Relaxed structures from a DFT study of interstitial H near the interface of Si4O5N2 on Si(001)

They can include metastable forms and reference structures, such as a clean host or a free molecule. Learned potentials proposed many of the starting structures, and made any amorphous part.

A periodic cell (H7N22O54Si154, charge -1), relaxed in r2SCAN:
237
Lattice="11.5491 0 0 0 11.5491 0 -0.5436 -0.5228 28.8671" pbc="T T T"
Si 9.387 3.48 0.181
O 10.909 7.341 0.167
O 0.397 11.307 0.318
O 3.304 11.305 0.34
Si 10.295 11.349 0.54
Si 2.188 3.565 0.644
O 5.163 6.031 0.59
Si 4.948 11.257 0.642
Si 4.564 7.532 0.658
Si 5.208 3.307 0.811
Si 9.465 7.328 1.041
Si 2.265 7.57 1.027
Si 1.843 11.331 1.135
O 5.554 8.078 1.832
Si 9.57 1.734 1.86
Si 5.492 5.243 2.042
Si 1.768 5.511 2.037
Si 9.543 9.491 1.957
Si 5.496 1.475 2.126
Si 9.365 5.289 2.099
Si 1.829 1.82 2.224
Si 5.541 9.662 2.299
Si 1.815 9.404 2.396
Si 7.59 1.703 3.284
Si 11.355 1.831 3.433
Si 11.33 5.533 3.389
Si 7.447 5.592 3.378
Si 7.625 9.631 3.401
Si 3.647 5.554 3.494
Si 11.326 9.425 3.52
Si 3.697 1.724 3.616
Si 3.69 9.553 3.747
Si 7.493 3.652 4.724
Si 7.496 7.58 4.696
Si 7.57 -0.084 4.827
Si 11.348 7.46 4.8
Si 11.367 11.422 4.791
Si 3.697 3.682 4.91
Si 11.377 3.699 4.852
Si 3.696 7.498 4.878
Si 3.64 11.445 5.046
Si 9.403 7.52 6.131
Si 1.741 3.676 6.232
Si 5.644 3.666 6.211
Si 9.412 3.691 6.155
Si 1.725 7.519 6.181
Si 5.642 7.542 6.184
Si 5.65 11.412 6.229
Si 9.473 11.432 6.194
Si 1.67 11.419 6.258
Si 9.414 5.619 7.538
Si 1.709 9.459 7.537
Si 9.44 9.467 7.508
Si 1.722 1.774 7.61
Si 5.621 1.761 7.592
Si 9.45 1.787 7.569
Si 1.744 5.619 7.579
Si 5.642 5.617 7.555
Si 5.607 9.467 7.556
Si 3.675 1.749 8.923
Si 7.532 1.756 8.944
Si 3.694 5.628 8.92
Si 7.53 5.624 8.95
Si 11.35 5.627 8.925
Si 3.643 9.486 8.879
Si 7.533 9.484 8.909
Si 11.354 9.48 8.902
Si 11.361 1.776 8.957
Si -0.178 -0.164 10.311
Si 3.654 -0.172 10.287
Si 7.519 -0.163 10.321
Si -0.179 3.693 10.295
Si 3.68 3.674 10.264
Si 7.517 3.678 10.279
Si -0.177 7.583 10.273
Si 3.656 7.591 10.262
Si 7.527 7.579 10.282
Si 9.433 3.645 11.621
Si 1.766 3.66 11.639
Si 5.593 3.685 11.634
Si 9.459 7.607 11.631
Si 5.58 7.66 11.615
Si 1.758 -0.17 11.69
Si 5.56 -0.16 11.666
Si 9.452 -0.154 11.684
Si 1.742 7.56 11.66
Si 9.477 5.616 12.847
Si 5.533 5.697 12.855
Si 5.558 1.759 13.024
Si 1.75 5.589 12.968
Si 1.74 1.758 13.064
Si 9.439 1.762 13.06
Si 1.798 9.465 13.085
Si 5.611 9.526 13.117
Si 9.445 9.497 13.079
Si 7.513 5.779 14.048
Si -0.218 5.444 14.257
Si 3.688 5.678 14.316
Si -0.189 1.715 14.448
Si 7.476 1.729 14.388
Si 3.667 1.817 14.445
Si -0.158 9.426 14.407
Si 3.708 9.465 14.534
Si 7.552 9.63 14.521
Si 7.324 3.865 15.293
Si -0.13 7.37 15.537
Si 7.526 7.554 15.597
Si -0.19 -0.229 15.82
Si 3.728 -0.095 15.828
Si -0.269 3.62 15.844
Si 3.605 3.814 15.756
Si 3.728 7.48 15.882
Si 7.617 -0.008 16.067
Si 9.062 3.868 16.757
Si 5.617 4.453 16.806
Si 9.482 7.092 16.785
Si 1.678 6.892 16.942
Si 1.74 0.177 17.042
Si 5.776 6.806 16.956
H 1.725 1.676 17.057
Si 1.697 4.381 17.077
Si 5.574 -0.033 17.322
N 9.28 5.437 17.423
Si 9.677 -0.027 17.489
O 8.296 2.769 17.788
O 1.363 7.864 18.24
O 5.355 10.119 18.223
N 5.644 1.353 18.44
O 6.034 3.964 18.356
N 9.769 7.642 18.426
O 10.235 1.137 18.541
O 6.28 6.981 18.514
O 9.476 10.244 18.473
Si 6.895 2.609 18.616
O 1.975 3.715 18.562
Si 9.694 6.013 18.959
Si 1.835 -0.046 19.381
Si 9.383 8.945 19.434
O 11.128 5.448 19.464
N 3.553 -0.094 19.628
O 3.406 8.678 19.579
Si 4.422 9.949 19.568
Si 1.797 8.386 19.703
Si 4.534 1.33 19.805
Si 7.131 7.069 19.896
Si 10.856 1.338 20.049
N 1.036 1.496 19.968
Si 1.917 3.047 20.044
N 7.792 8.675 20.018
O 7.4 2.333 20.119
N 8.477 5.93 20.134
N 1.177 10.001 20.082
N 3.479 2.535 20.582
O 1.35 7.108 20.686
O 7.553 -0.288 20.801
Si 0.435 5.71 20.827
O 10.364 9.036 20.779
O 5.409 9.715 20.825
O 10.579 0.002 20.903
O 10.143 2.514 20.918
H 6.132 6.843 20.94
O 1.317 4.303 20.984
Si 7.015 9.757 21.077
Si 7.046 1.196 21.243
Si -0.12 10.213 21.202
N 5.365 1.168 21.353
Si 9.005 5.662 21.747
N 10.74 5.887 22.031
H 2.9 0.535 22.097
Si 3.88 1.623 22.089
O 8.615 4.17 22.236
Si 9.247 2.686 22.289
O 7.991 1.662 22.466
O 8.09 6.725 22.554
O 7.331 9.3 22.609
O 0.505 10.434 22.69
Si 7.232 7.848 23.333
O 5.642 7.475 23.361
O 10.156 2.461 23.593
O 3.957 2.062 23.655
H 1.247 4.741 23.725
Si 10.961 6.188 23.722
O 10.81 7.772 24.073
Si 0.989 10.943 24.187
H 7.092 4.396 24.328
N 0.875 5.497 24.285
O 3.237 8.15 24.316
O 2.507 -0.036 24.361
O 9.64 5.562 24.445
O 0.065 0.62 24.681
Si 4.706 7.548 24.684
Si 3.58 1.054 24.927
N 7.832 7.774 24.929
Si 10.461 1.707 24.995
N 0.874 9.524 25.125
N 7.107 4.982 25.151
O 4.594 6.051 25.34
Si 8.385 6.111 25.324
O 4.902 0.266 25.425
Si 10.906 8.783 25.35
O 9.783 9.937 25.412
Si 2.206 8.555 25.527
O 9.198 0.915 25.622
N 5.374 8.63 25.838
Si 1.371 5.597 25.942
O 10.912 2.857 26.023
N 7.266 10.56 26.044
O 3.02 1.969 26.134
Si 5.725 5.17 26.145
Si 7.055 8.837 26.067
O 1.842 7.121 26.187
Si 8.899 11.009 26.275
O 2.479 4.494 26.366
O 2.963 9.431 26.641
Si 5.923 -0.074 26.666
O 10.893 7.955 26.728
N 5.08 3.698 26.761
N 8.88 6.193 26.934
Si 3.394 3.312 27.006
N 0.04 5.33 26.979
Si 4.443 9.116 27.185
O 6.452 1.319 27.291
Si -0.39 3.715 27.373
O 6.287 6.062 27.386
Si 10.466 6.549 27.438
O 7.447 8.379 27.579
Si 6.079 2.796 27.894
N 5.097 10.546 27.897
O 9.234 10.907 27.857
Si 7.629 6.784 27.967
H 9.108 1.856 28.058
O 0.716 2.856 28.179
O 4.331 7.897 28.221
O 7.432 3.525 28.369
O 9.999 3.965 28.451
H 1.217 7.309 28.536
N 3.188 3.006 28.721

A periodic cell (H7N22O54Si154, charge -1), relaxed in r2SCAN:
237
Lattice="11.5491 0 0 0 11.5491 0 -0.5436 -0.5228 28.8671" pbc="T T T"
O 10.901 7.291 0.193
O 0.366 11.313 0.349
O 3.287 11.3 0.345
Si 9.307 3.818 0.534
Si 2.171 3.559 0.629
O 5.145 6.028 0.592
Si 4.57 7.541 0.637
Si 4.936 11.251 0.617
Si 10.274 11.312 0.604
Si 5.185 3.294 0.819
Si 9.448 7.434 1.008
Si 2.27 7.584 1.014
Si 1.829 11.335 1.139
Si 9.555 1.762 1.802
O 5.566 8.077 1.814
Si 5.466 5.239 2.035
Si 1.781 5.52 2.015
Si 5.478 1.461 2.123
Si 9.556 9.521 2.06
Si 1.828 1.827 2.221
Si 9.37 5.487 2.212
Si 5.54 9.662 2.28
Si 1.818 9.406 2.397
Si 7.58 1.71 3.257
Si 11.346 1.843 3.406
Si 11.393 5.545 3.422
Si 7.39 5.589 3.414
Si 7.602 9.63 3.427
Si 3.641 5.554 3.5
Si 3.691 1.718 3.619
Si 11.358 9.417 3.567
Si 3.698 9.552 3.741
Si 7.494 3.635 4.732
Si 7.495 7.585 4.72
Si 7.58 -0.069 4.826
Si 11.366 7.462 4.842
Si 11.368 11.437 4.792
Si 3.699 3.677 4.909
Si 11.378 3.687 4.854
Si 3.702 7.499 4.878
Si 3.645 11.441 5.045
Si 9.409 7.516 6.149
Si 1.748 3.671 6.233
Si 5.644 3.66 6.215
Si 9.416 3.689 6.161
Si 1.748 7.512 6.202
Si 5.641 7.536 6.195
Si 5.657 11.421 6.226
Si 9.479 11.434 6.197
Si 1.676 11.426 6.256
Si 9.424 5.613 7.547
Si 1.717 9.464 7.537
Si 9.45 9.469 7.514
Si 1.733 1.772 7.614
Si 5.63 1.759 7.599
Si 9.461 1.785 7.574
Si 1.757 5.609 7.587
Si 5.654 5.608 7.559
Si 5.623 9.471 7.553
Si 3.687 1.746 8.927
Si 7.544 1.753 8.948
Si 3.708 5.616 8.924
Si 11.364 5.62 8.93
Si 3.657 9.487 8.874
Si 7.545 9.481 8.913
Si 11.366 9.477 8.905
Si 11.374 1.772 8.96
Si 7.541 5.617 8.955
Si -0.161 -0.168 10.313
Si 3.672 -0.176 10.287
Si 7.536 -0.167 10.324
Si -0.161 3.687 10.299
Si 3.697 3.667 10.27
Si 7.535 3.673 10.285
Si -0.16 7.579 10.273
Si 3.675 7.585 10.253
Si 7.544 7.572 10.282
Si 9.453 3.638 11.624
Si 1.785 3.652 11.642
Si 5.611 3.68 11.636
Si 9.478 7.598 11.63
Si 5.596 7.654 11.611
Si 1.778 -0.177 11.69
Si 5.578 -0.164 11.667
Si 9.471 -0.161 11.685
Si 1.764 7.551 11.653
Si 9.502 5.608 12.849
Si 5.552 5.692 12.852
Si 5.58 1.756 13.022
Si 1.772 5.582 12.967
Si 1.764 1.75 13.065
Si 9.464 1.754 13.062
Si 1.828 9.452 13.076
Si 5.633 9.517 13.113
Si 9.466 9.486 13.075
Si 7.534 5.775 14.042
Si -0.192 5.429 14.261
Si 3.709 5.674 14.315
Si -0.161 1.701 14.45
Si 7.499 1.726 14.383
Si 3.692 1.809 14.444
Si -0.127 9.403 14.389
Si 3.733 9.458 14.533
Si 7.574 9.623 14.516
Si 7.359 3.861 15.288
Si -0.103 7.357 15.536
Si 7.55 7.547 15.591
Si -0.144 -0.261 15.795
Si 3.76 -0.102 15.825
Si 3.633 3.808 15.751
Si -0.235 3.606 15.852
Si 3.749 7.473 15.883
Si 7.641 -0.013 16.054
Si 9.096 3.86 16.757
Si 5.649 4.445 16.797
Si 9.506 7.083 16.782
Si 5.801 6.799 16.95
Si 1.775 0.16 17.037
H 1.745 1.659 17.025
Si 1.701 6.885 16.952
Si 1.735 4.372 17.089
Si 5.604 -0.038 17.328
Si 9.714 -0.052 17.439
N 9.317 5.429 17.421
O 8.324 2.75 17.764
O 1.386 7.858 18.243
O 5.383 10.108 18.213
O 6.069 3.954 18.34
O 10.32 1.118 18.441
N 5.678 1.344 18.442
N 9.787 7.644 18.411
O 9.469 10.241 18.436
O 6.306 6.973 18.502
Si 6.929 2.598 18.609
O 2.045 3.707 18.563
Si 9.725 6.016 18.96
Si 1.884 -0.049 19.382
Si 9.393 8.951 19.415
O 11.162 5.47 19.47
N 3.601 -0.096 19.632
O 3.431 8.676 19.564
Si 4.452 9.942 19.563
Si 1.821 8.387 19.709
Si 4.59 1.324 19.833
N 1.092 1.492 19.93
Si 7.156 7.065 19.889
Si 10.908 1.352 19.962
N 7.808 8.671 20.005
O 7.439 2.331 20.101
Si 1.964 3.042 20.053
N 8.501 5.934 20.124
N 1.207 10.005 20.072
N 3.521 2.517 20.608
O 10.175 2.572 20.72
O 1.378 7.113 20.694
O 10.377 9.059 20.746
O 7.583 -0.304 20.797
O 10.61 0.028 20.83
Si 0.464 5.71 20.845
O 5.432 9.707 20.822
H 6.147 6.839 20.924
O 1.351 4.305 20.968
Si 7.038 9.748 21.076
Si -0.108 10.237 21.178
Si 7.14 1.203 21.25
N 5.445 1.192 21.377
Si 9.024 5.643 21.739
N 10.757 5.9 22.04
H 3.019 0.47 22.121
Si 3.941 1.609 22.115
Si 9.436 2.694 22.205
O 8.686 4.138 22.185
O 8.186 1.634 22.396
O 8.08 6.688 22.546
O 7.334 9.264 22.604
O 0.49 10.415 22.67
O 10.552 2.483 23.323
O 5.611 7.461 23.344
Si 7.21 7.806 23.314
O 3.956 2.065 23.677
Si 10.953 6.156 23.742
H 0.91 4.466 23.954
O 10.818 7.727 24.137
Si 0.828 11.011 24.191
N 0.842 5.416 24.314
O 3.209 8.154 24.306
O 2.346 0.074 24.4
O 9.615 5.533 24.444
O -0.243 0.557 24.588
H 7.252 4.141 24.614
Si 4.68 7.555 24.668
H 8.818 2.421 24.763
Si 3.509 1.071 24.935
Si 10.195 1.828 24.922
N 7.787 7.736 24.923
N 0.823 9.556 25.13
N 7.088 4.972 25.166
Si 8.371 6.091 25.32
O 4.826 0.25 25.433
O 4.593 6.077 25.374
Si 10.891 8.765 25.395
Si 2.155 8.57 25.496
O 9.699 9.834 25.508
N 5.353 8.66 25.805
O 11.032 2.9 25.883
Si 1.33 5.58 25.964
Si 7.039 8.86 26.026
N 7.263 10.584 26.038
O 1.772 7.123 26.135
O 9.472 0.856 26.164
O 3.012 2.004 26.157
Si 5.718 5.177 26.159
O 2.484 4.538 26.429
Si 8.918 10.955 26.417
Si 5.899 -0.072 26.635
O 2.928 9.408 26.636
N 5.084 3.709 26.798
O 10.912 7.938 26.785
N 8.874 6.19 26.946
Si 3.39 3.335 27.022
N 0.016 5.284 27.046
Si 4.42 9.121 27.154
O 6.43 1.316 27.284
Si -0.404 3.622 27.295
O 6.276 6.055 27.424
Si 10.464 6.528 27.449
O 7.407 8.391 27.547
Si 6.06 2.772 27.914
Si 7.614 6.817 27.937
N 5.071 10.547 27.881
O 9.071 10.646 28.017
O 0.708 2.837 28.177
O 4.332 7.901 28.203
O 9.889 3.599 28.3
O 7.423 3.438 28.476
H 1.21 7.322 28.528
N 3.178 3.01 28.739

A periodic cell (H7N22O54Si154, net moment 1 μB), relaxed in r2SCAN:
237
Lattice="11.5491 0 0 0 11.5491 0 -0.5436 -0.5228 28.8671" pbc="T T T"
O 6.637 3.599 0.019
O 10.843 7.23 0.112
O 0.42 11.341 0.279
O 3.322 11.329 0.313
Si 10.326 11.386 0.498
Si 4.967 11.266 0.596
Si 2.292 3.587 0.662
O 5.193 6.034 0.665
Si 4.587 7.535 0.67
Si 9.481 3.745 0.805
Si 5.266 3.422 0.898
Si 9.417 7.393 0.973
Si 2.286 7.598 1.018
Si 1.867 11.359 1.11
Si 9.676 1.71 1.912
O 5.554 8.105 1.851
Si 9.566 9.537 1.947
Si 5.554 1.493 2.077
Si 1.84 5.544 2.05
Si 1.9 1.837 2.224
Si 5.455 5.318 2.172
Si 9.438 5.52 2.292
Si 5.553 9.697 2.289
Si 1.84 9.437 2.382
Si 7.63 1.72 3.271
Si 7.642 9.66 3.393
Si 11.452 1.819 3.474
Si 7.432 5.612 3.468
Si 11.459 5.586 3.475
Si 11.361 9.445 3.517
Si 3.77 1.749 3.603
Si 3.639 5.628 3.589
Si 3.711 9.6 3.744
Si 7.541 7.627 4.73
Si 7.624 -0.061 4.828
Si 7.532 3.644 4.758
Si 11.426 11.419 4.824
Si 3.732 3.699 4.924
Si 11.419 3.702 4.875
Si 11.409 7.517 4.855
Si 3.718 7.573 4.927
Si 3.688 -0.066 5.049
Si 9.519 -0.103 6.206
Si 5.674 3.677 6.231
Si 9.452 3.702 6.179
Si 9.447 7.548 6.16
Si 1.769 7.569 6.241
Si 5.679 7.573 6.207
Si 5.698 11.432 6.23
Si 1.782 3.688 6.254
Si 1.727 11.434 6.28
Si 9.48 9.491 7.532
Si 1.753 1.787 7.629
Si 5.654 1.771 7.605
Si 9.486 1.796 7.585
Si 1.779 5.637 7.595
Si 5.677 5.635 7.564
Si 9.45 5.636 7.552
Si 1.756 9.496 7.585
Si 5.653 9.495 7.572
Si 3.709 1.758 8.935
Si -0.166 5.64 8.938
Si 3.729 5.641 8.932
Si -0.161 9.504 8.928
Si 3.693 9.504 8.904
Si 7.572 9.501 8.928
Si -0.156 1.786 8.973
Si 7.564 1.766 8.954
Si 7.562 5.638 8.96
Si 3.687 -0.157 10.304
Si -0.151 -0.147 10.333
Si 7.549 -0.149 10.336
Si -0.151 3.705 10.305
Si 3.711 3.683 10.272
Si 7.545 3.689 10.285
Si -0.147 7.597 10.284
Si 3.691 7.601 10.275
Si 7.557 7.59 10.292
Si 1.795 3.665 11.643
Si 5.621 3.69 11.64
Si 9.459 3.651 11.626
Si 9.488 7.615 11.639
Si 5.611 7.665 11.627
Si 1.787 -0.162 11.702
Si 5.59 -0.151 11.678
Si 9.478 -0.144 11.699
Si 1.771 7.568 11.667
Si 9.5 5.621 12.849
Si 5.557 5.699 12.859
Si 5.581 1.765 13.03
Si 1.774 5.592 12.969
Si 1.765 1.765 13.069
Si 9.46 1.771 13.068
Si 1.82 9.471 13.091
Si 5.634 9.532 13.123
Si 9.467 9.503 13.086
Si 7.535 5.777 14.049
Si -0.196 5.441 14.255
Si 3.709 5.677 14.316
Si -0.167 1.717 14.449
Si 7.496 1.729 14.392
Si 3.689 1.819 14.447
Si -0.137 9.428 14.411
Si 3.728 9.467 14.536
Si 7.572 9.634 14.525
Si 7.336 3.861 15.291
Si -0.114 7.367 15.53
Si 7.537 7.555 15.591
Si -0.177 -0.226 15.82
Si 3.742 -0.094 15.827
Si -0.254 3.616 15.844
Si 3.619 3.812 15.756
Si 3.738 7.479 15.876
Si 7.63 -0.007 16.07
Si 9.071 3.855 16.753
Si 5.629 4.45 16.802
Si 9.492 7.083 16.767
Si 5.781 6.802 16.939
Si 1.69 6.879 16.934
Si 1.753 0.178 17.036
H 1.741 1.677 17.057
Si 1.709 4.373 17.075
Si 5.584 -0.037 17.322
N 9.288 5.428 17.403
Si 9.684 -0.03 17.487
O 8.305 2.765 17.794
O 1.371 7.845 18.233
O 5.362 10.112 18.215
N 5.652 1.347 18.444
O 6.042 3.961 18.353
N 9.774 7.631 18.406
O 6.27 6.98 18.5
O 9.483 10.233 18.459
O 10.232 1.121 18.556
Si 6.901 2.607 18.619
O 1.984 3.704 18.559
Si 9.696 6.004 18.938
Si 1.838 -0.06 19.37
O 11.127 5.433 19.448
Si 9.382 8.93 19.409
N 3.556 -0.107 19.619
O 3.413 8.663 19.572
Si 4.424 9.937 19.556
Si 1.804 8.368 19.693
Si 4.536 1.317 19.802
Si 7.127 7.064 19.874
N 1.037 1.48 19.966
Si 1.915 3.031 20.038
N 7.79 8.667 19.995
Si 10.86 1.314 20.06
O 7.396 2.335 20.128
N 8.471 5.92 20.107
N 1.179 9.983 20.061
N 3.474 2.515 20.584
O 1.347 7.092 20.679
O 7.556 -0.29 20.784
Si 0.433 5.693 20.81
O 10.359 9.005 20.754
O 5.411 9.707 20.815
O 10.598 -0.021 20.925
O 10.147 2.488 20.935
H 6.132 6.837 20.922
O 1.311 4.286 20.977
Si 7.018 9.754 21.051
Si 7.04 1.187 21.241
Si -0.118 10.17 21.179
N 5.361 1.153 21.358
Si 8.991 5.643 21.715
N 10.726 5.859 22.01
H 2.9 0.485 22.079
Si 3.862 1.59 22.08
O 8.596 4.155 22.215
Si 9.234 2.675 22.288
O 7.985 1.643 22.471
O 8.07 6.7 22.533
O 7.337 9.291 22.584
O 0.504 10.305 22.676
O 5.609 7.497 23.319
Si 7.212 7.837 23.288
O 10.128 2.481 23.615
O 3.896 2.022 23.654
H 1.166 4.646 23.733
Si 10.935 6.147 23.697
O 10.784 7.733 24.044
H 6.989 4.495 24.124
Si 0.947 10.852 24.16
O 2.445 -0.093 24.347
N 0.819 5.417 24.29
O 3.162 8.148 24.302
O 9.613 5.528 24.427
O -0.02 0.518 24.586
Si 4.647 7.566 24.618
Si 3.527 0.987 24.898
N 7.817 7.752 24.889
Si 10.445 1.644 24.96
N 7.009 5.033 24.979
N 0.827 9.469 25.156
O 4.845 0.155 25.338
O 4.489 6.068 25.262
Si 8.331 6.081 25.251
Si 10.858 8.726 25.333
O 9.756 9.896 25.432
Si 2.143 8.476 25.545
O 9.159 0.902 25.612
N 5.337 8.607 25.797
Si 1.296 5.497 25.948
O 11.017 2.694 26.036
Si 5.636 5.168 25.988
Si 7.025 8.789 26.019
N 7.249 10.497 26.003
O 2.999 1.869 26.153
O 1.756 7.031 26.178
Si 8.865 10.988 26.249
O 2.42 4.413 26.38
N 5.035 3.637 26.497
Si 5.872 -0.166 26.568
O 10.803 7.853 26.686
O 2.913 9.307 26.687
H 7.636 3.391 26.915
N 8.789 6.077 26.891
Si 3.405 3.248 26.952
N -0.058 5.203 26.989
O 6.405 1.237 27.128
Si 4.424 9.056 27.169
Si 6.351 2.837 27.309
O 6.22 5.942 27.313
Si -0.434 3.569 27.386
Si 10.379 6.447 27.379
O 7.389 8.299 27.532
N 5.076 10.502 27.846
O 9.203 10.986 27.844
Si 7.541 6.702 27.904
O 4.407 7.84 28.213
O 0.727 2.884 28.273
O 9.777 3.5 28.286
H 1.184 7.289 28.539
N 3.308 3.015 28.701

A periodic cell (H7N22O54Si154, charge -1), relaxed in r2SCAN:
237
Lattice="11.5491 0 0 0 11.5491 0 -0.5436 -0.5228 28.8671" pbc="T T T"
O 10.869 7.32 0.134
O 0.433 11.34 0.234
O 3.316 11.325 0.288
Si 10.343 11.425 0.485
Si 9.293 3.832 0.556
O 5.155 6.034 0.572
Si 4.566 7.54 0.641
Si 4.952 11.265 0.64
Si 2.204 3.569 0.694
Si 5.184 3.292 0.837
Si 2.273 7.594 1.024
Si 9.459 7.47 1.057
Si 1.862 11.358 1.099
Si 9.572 1.782 1.78
O 5.572 8.093 1.791
Si 5.473 5.244 2.03
Si 1.796 5.531 2.034
Si 9.554 9.618 1.966
Si 5.494 1.464 2.128
Si 1.846 1.825 2.229
Si 9.385 5.499 2.218
Si 5.546 9.672 2.285
Si 1.826 9.44 2.376
Si 7.594 1.739 3.232
Si 11.358 1.859 3.394
Si 7.39 5.612 3.407
Si 11.404 5.572 3.426
Si 7.621 9.659 3.391
Si 3.658 5.572 3.505
Si 11.346 9.462 3.516
Si 3.706 1.731 3.624
Si 3.7 9.569 3.735
Si 7.49 3.656 4.731
Si 7.509 7.614 4.713
Si 7.595 -0.048 4.809
Si 11.372 3.706 4.849
Si 11.351 7.507 4.824
Si 11.365 11.456 4.787
Si 3.698 3.694 4.912
Si 3.699 7.522 4.884
Si 3.654 11.453 5.048
Si 1.677 -0.111 6.25
Si 5.669 -0.113 6.219
Si 9.479 -0.102 6.196
Si 1.741 3.693 6.23
Si 5.641 3.689 6.217
Si 9.41 3.708 6.157
Si 1.735 7.544 6.194
Si 9.409 7.539 6.152
Si 5.646 7.565 6.188
Si 9.425 5.632 7.538
Si 1.713 9.482 7.537
Si 5.621 9.494 7.548
Si 9.442 9.487 7.51
Si 1.726 1.79 7.604
Si 5.625 1.779 7.587
Si 9.454 1.802 7.563
Si 1.74 5.634 7.574
Si 5.64 5.636 7.55
Si 3.68 1.763 8.917
Si 7.537 1.771 8.938
Si 3.693 5.645 8.919
Si 7.532 5.64 8.943
Si 11.355 5.637 8.928
Si 3.653 9.502 8.877
Si 7.539 9.501 8.912
Si 11.357 9.496 8.905
Si 11.364 1.787 8.952
Si 3.658 -0.158 10.287
Si -0.179 -0.148 10.314
Si 7.521 -0.148 10.321
Si -0.17 3.703 10.296
Si 3.683 3.687 10.261
Si 7.52 3.692 10.274
Si -0.175 7.596 10.274
Si 3.658 7.603 10.264
Si 7.531 7.591 10.28
Si 1.773 3.665 11.636
Si 5.597 3.696 11.626
Si 9.437 3.654 11.615
Si 9.462 7.619 11.626
Si 5.585 7.667 11.608
Si 1.76 -0.158 11.684
Si 5.563 -0.148 11.661
Si 9.453 -0.141 11.683
Si 1.746 7.572 11.652
Si 9.48 5.626 12.839
Si 5.538 5.704 12.848
Si 5.559 1.769 13.015
Si 1.754 5.599 12.959
Si 1.747 1.765 13.063
Si 9.439 1.772 13.059
Si 1.8 9.475 13.072
Si 5.613 9.535 13.108
Si 9.444 9.506 13.075
Si 7.516 5.781 14.048
Si -0.214 5.451 14.251
Si 3.693 5.684 14.311
Si -0.186 1.723 14.445
Si 7.475 1.737 14.386
Si 3.676 1.824 14.442
Si -0.153 9.432 14.399
Si 3.707 9.471 14.526
Si 7.552 9.633 14.52
Si 7.321 3.868 15.296
Si -0.128 7.377 15.529
Si 7.519 7.557 15.595
Si -0.19 -0.225 15.811
Si 3.738 -0.091 15.82
Si -0.264 3.628 15.838
Si 3.609 3.818 15.751
Si 3.725 7.487 15.873
Si 7.621 -0.009 16.058
Si 9.065 3.866 16.749
Si 5.618 4.457 16.807
Si 9.481 7.097 16.766
Si 5.768 6.804 16.945
Si 1.68 6.886 16.923
Si 1.745 0.187 17.022
H 1.721 1.684 17.072
Si 1.699 4.388 17.06
Si 5.585 -0.036 17.311
N 9.274 5.44 17.416
Si 9.678 -0.027 17.472
O 8.308 2.779 17.808
O 1.366 7.848 18.239
O 5.368 10.121 18.233
N 5.657 1.346 18.449
O 6.033 3.963 18.364
N 9.771 7.642 18.421
O 10.235 1.124 18.549
O 6.259 6.989 18.519
O 9.482 10.253 18.48
Si 6.9 2.614 18.616
O 1.978 3.728 18.56
Si 9.693 6.016 18.94
Si 1.842 -0.048 19.352
Si 9.39 8.947 19.419
O 11.118 5.439 19.464
N 3.556 -0.099 19.636
O 3.412 8.672 19.589
Si 4.424 9.946 19.563
Si 1.801 8.379 19.688
Si 4.541 1.323 19.798
Si 7.128 7.077 19.876
Si 10.868 1.329 20.04
N 1.044 1.494 19.962
Si 1.921 3.045 20.027
N 7.8 8.675 20.016
O 7.395 2.341 20.132
N 8.475 5.937 20.127
N 1.18 9.996 20.06
N 3.482 2.531 20.579
O 1.346 7.106 20.69
O 7.559 -0.288 20.815
Si 0.443 5.701 20.808
O 10.363 9.034 20.776
O 5.41 9.71 20.831
O 10.608 0.009 20.937
O 10.146 2.511 20.903
O 1.321 4.299 20.985
H 6.159 6.856 20.953
Si 7.016 9.758 21.059
Si 7.041 1.198 21.243
Si -0.105 10.2 21.18
N 5.363 1.16 21.363
Si 9.005 5.643 21.717
N 10.738 5.862 22.024
H 2.887 0.531 22.099
Si 3.87 1.618 22.075
O 8.616 4.163 22.241
Si 9.25 2.677 22.262
O 7.997 1.656 22.47
O 8.102 6.672 22.602
O 7.33 9.281 22.601
O 0.541 10.363 22.678
Si 7.229 7.831 23.299
O 5.644 7.447 23.376
O 3.938 2.058 23.649
O 10.174 2.477 23.569
H 1.245 4.736 23.722
Si 10.966 6.18 23.694
O 10.801 7.773 24.008
Si 1.01 10.9 24.157
N 0.861 5.477 24.295
O 3.221 8.1 24.346
O 2.519 -0.071 24.38
H 7.074 4.349 24.355
O 9.67 5.567 24.496
O 0.06 0.571 24.61
Si 4.705 7.534 24.692
Si 3.579 1.052 24.917
Si 10.503 1.69 24.935
N 7.843 7.768 24.916
N 0.861 9.497 25.135
N 7.103 4.957 25.163
Si 8.348 6.12 25.235
Si 10.877 8.78 25.282
O 4.915 0.287 25.424
O 4.594 6.042 25.362
O 9.772 9.948 25.367
Si 2.184 8.521 25.547
O 9.222 0.955 25.605
N 5.387 8.63 25.828
Si 1.348 5.558 25.948
O 11.051 2.797 25.968
Si 7.062 8.864 26.023
N 7.277 10.576 26.015
O 3.017 1.966 26.126
Si 5.708 5.148 26.16
O 1.757 7.101 26.21
Si 8.91 11.041 26.23
O 2.472 4.484 26.382
O 10.733 7.896 26.634
O 2.959 9.396 26.645
Si 5.931 -0.061 26.662
N 5.089 3.682 26.78
Si 3.393 3.295 27.019
N 0.001 5.261 26.996
N 8.832 6.05 26.957
H 8.752 5.049 27.192
Si 4.449 9.121 27.18
O 6.499 1.32 27.291
Si -0.379 3.61 27.354
O 6.287 6.057 27.393
Si 10.502 6.523 27.433
O 7.544 8.376 27.507
O 9.256 10.994 27.808
Si 6.066 2.765 27.94
N 5.113 10.545 27.879
Si 7.55 6.837 28.026
O 0.693 2.842 28.248
O 9.822 3.653 28.215
O 4.371 7.876 28.186
O 7.431 3.5 28.425
H 1.188 7.314 28.537
N 3.182 3 28.717
